Relaxed structures: Fm-3m Pt(111) on P-3m1 TiTe2(0001)

13 cells of Pt(111) on 7 of TiTe2(0001), with [4-1-3] along [5-4-10]; the film is strained by −0.3% and −0.3% in the plane and +0.5% along its normal. The learned potential PET-MAD placed the film on the substrate, for up to three pairs of terminations. DFT then relaxed up to 6 Å on each side of the interface, with the rest of the substrate held and the rest of the film rigid, and the same atoms of each slab alone.

The interface (Pt78Te28Ti14), relaxed in r2SCAN+rVV10:
120
Lattice="-1.8912 9.8268 0 -7.5647 -6.5512 0 0 0 38.4" pbc="T T F"
Te -7.571 -2.188 7.267
Te -3.789 -2.188 7.267
Te -5.68 1.087 7.267
Te -1.898 1.087 7.267
Te -7.571 4.363 7.267
Te -3.789 4.363 7.267
Te -1.898 7.639 7.267
Ti -5.684 -3.289 8.984
Ti -7.576 -0.014 8.984
Ti -3.793 -0.014 8.984
Ti -5.684 3.262 8.984
Ti -1.902 3.262 8.984
Ti -3.793 6.538 8.984
Ti -1.902 9.813 8.984
Te -7.572 -4.369 10.692
Te -5.681 -1.093 10.692
Te -1.899 -1.093 10.692
Te -7.572 2.182 10.692
Te -3.79 2.182 10.692
Te -5.681 5.458 10.692
Te -1.899 5.458 10.692
Te -7.531 -2.152 13.873
Te -3.807 -2.201 13.89
Te -1.897 1.009 13.868
Te -5.684 1.094 13.917
Te -7.607 4.367 13.921
Te -3.868 4.378 13.871
Te -1.911 7.612 13.916
Ti -1.904 3.26 15.392
Ti -3.795 -0.031 15.542
Ti -5.679 -3.265 15.565
Ti -7.556 0.033 15.598
Ti -5.749 3.276 15.587
Ti -3.824 6.543 15.551
Ti -1.883 9.759 15.592
Te -7.645 -4.358 17.147
Te -3.742 2.2 17.14
Te -1.903 5.375 17.15
Te -5.704 -1.082 17.339
Te -1.894 -1.101 17.32
Te -5.689 5.423 17.339
Te -7.579 2.165 17.419
Pt -6.559 -1.994 19.727
Pt -2.204 -0.004 19.727
Pt -4.976 0.234 19.746
Pt -0.577 2.294 19.662
Pt -3.381 2.506 19.66
Pt -1.798 4.827 19.661
Pt -4.554 5.066 19.737
Pt -5.379 -4.513 19.764
Pt -7.752 0.527 19.765
Pt -6.128 2.773 19.763
Pt -8.882 3.053 19.765
Pt -2.955 7.343 19.762
Pt -3.807 -2.255 19.869
Pt -1.928 3.245 21.924
Pt -6.726 -3.544 22.016
Pt -7.917 -1.025 22.018
Pt -0.745 0.738 22.01
Pt -3.522 0.957 22.007
Pt -4.689 3.463 22.015
Pt -3.106 5.766 22.024
Pt -2.362 -1.534 22.111
Pt -5.144 -1.297 22.108
Pt -6.298 1.209 22.083
Pt -9.064 1.497 22.085
Pt -7.442 3.746 22.087
Pt -5.851 5.998 22.118
Pt -6.886 -5.112 24.301
Pt -5.292 -2.867 24.335
Pt -8.063 -2.612 24.263
Pt -3.69 -0.573 24.33
Pt -6.472 -0.347 24.323
Pt -2.082 1.693 24.257
Pt -4.839 1.927 24.299
Pt -7.615 2.185 24.326
Pt -3.238 4.19 24.26
Pt -5.993 4.437 24.322
Pt -1.659 6.46 24.305
Pt -4.399 6.721 24.336
Pt -2.811 9.013 24.322
Pt -5.438 -4.416 26.558
Pt -3.838 -2.148 26.558
Pt -6.601 -1.896 26.558
Pt -2.237 0.12 26.558
Pt -5.001 0.372 26.558
Pt -7.765 0.624 26.558
Pt -0.637 2.387 26.558
Pt -3.401 2.639 26.558
Pt -6.165 2.891 26.558
Pt -8.929 3.143 26.558
Pt -1.801 4.907 26.558
Pt -4.565 5.159 26.558
Pt -2.965 7.427 26.558
Pt -6.747 -3.49 28.818
Pt -2.383 -1.475 28.818
Pt -5.147 -1.223 28.818
Pt -7.911 -0.971 28.818
Pt -0.782 0.793 28.818
Pt -3.546 1.045 28.818
Pt -6.31 1.297 28.818
Pt -9.074 1.549 28.818
Pt -1.946 3.313 28.818
Pt -4.71 3.565 28.818
Pt -7.474 3.817 28.818
Pt -3.11 5.832 28.818
Pt -5.874 6.084 28.818
Pt -6.895 -5.083 31.117
Pt -5.295 -2.815 31.117
Pt -8.059 -2.563 31.117
Pt -0.931 -0.8 31.117
Pt -3.695 -0.548 31.117
Pt -6.459 -0.296 31.117
Pt -2.095 1.72 31.117
Pt -4.859 1.972 31.117
Pt -7.623 2.224 31.117
Pt -3.259 4.24 31.117
Pt -6.022 4.492 31.117
Pt -1.658 6.508 31.117
Pt -4.422 6.759 31.117

The strained slab of Fm-3m Pt(111) alone (Pt78), relaxed in r2SCAN+rVV10:
78
Lattice="-1.8912 9.8268 0 -7.5647 -6.5512 0 0 0 25.6" pbc="T T F"
Pt -5.423 -4.473 7.113
Pt -3.823 -2.205 7.112
Pt -6.587 -1.953 7.111
Pt -2.222 0.062 7.113
Pt -4.987 0.314 7.112
Pt -7.751 0.566 7.113
Pt -0.622 2.33 7.113
Pt -3.387 2.582 7.114
Pt -6.151 2.834 7.113
Pt -8.915 3.086 7.114
Pt -1.785 4.849 7.113
Pt -4.551 5.102 7.113
Pt -2.951 7.369 7.113
Pt -6.732 -3.559 9.412
Pt -2.368 -1.544 9.412
Pt -5.133 -1.293 9.412
Pt -7.897 -1.04 9.411
Pt -0.767 0.724 9.411
Pt -3.532 0.974 9.412
Pt -6.296 1.227 9.411
Pt -9.059 1.481 9.411
Pt -1.932 3.243 9.412
Pt -4.694 3.495 9.411
Pt -7.458 3.749 9.412
Pt -3.095 5.763 9.412
Pt -5.859 6.015 9.412
Pt -6.876 -5.162 11.67
Pt -5.277 -2.895 11.67
Pt -8.041 -2.642 11.67
Pt -3.677 -0.627 11.67
Pt -6.441 -0.374 11.67
Pt -2.076 1.641 11.67
Pt -4.84 1.892 11.67
Pt -7.603 2.146 11.671
Pt -3.239 4.16 11.671
Pt -6.002 4.412 11.67
Pt -1.639 6.43 11.671
Pt -4.404 6.681 11.671
Pt -2.803 8.949 11.67
Pt -5.418 -4.493 13.929
Pt -3.818 -2.225 13.929
Pt -6.582 -1.973 13.929
Pt -2.218 0.043 13.929
Pt -4.982 0.295 13.929
Pt -7.746 0.547 13.929
Pt -0.618 2.31 13.929
Pt -3.381 2.563 13.929
Pt -6.146 2.814 13.929
Pt -8.91 3.066 13.929
Pt -1.781 4.83 13.929
Pt -4.545 5.082 13.929
Pt -2.945 7.35 13.929
Pt -6.727 -3.567 16.189
Pt -2.363 -1.552 16.189
Pt -5.127 -1.3 16.189
Pt -7.891 -1.048 16.189
Pt -0.763 0.716 16.189
Pt -3.527 0.968 16.189
Pt -6.291 1.22 16.189
Pt -9.055 1.472 16.189
Pt -1.927 3.236 16.189
Pt -4.691 3.488 16.189
Pt -7.455 3.74 16.189
Pt -3.091 5.755 16.189
Pt -5.854 6.007 16.189
Pt -6.876 -5.16 18.489
Pt -5.276 -2.892 18.489
Pt -8.04 -2.64 18.489
Pt -3.675 -0.624 18.489
Pt -6.439 -0.372 18.489
Pt -2.075 1.643 18.489
Pt -4.839 1.895 18.489
Pt -7.603 2.147 18.489
Pt -3.239 4.163 18.489
Pt -6.003 4.415 18.489
Pt -1.639 6.431 18.489
Pt -4.403 6.683 18.489
Pt -2.803 8.95 18.489
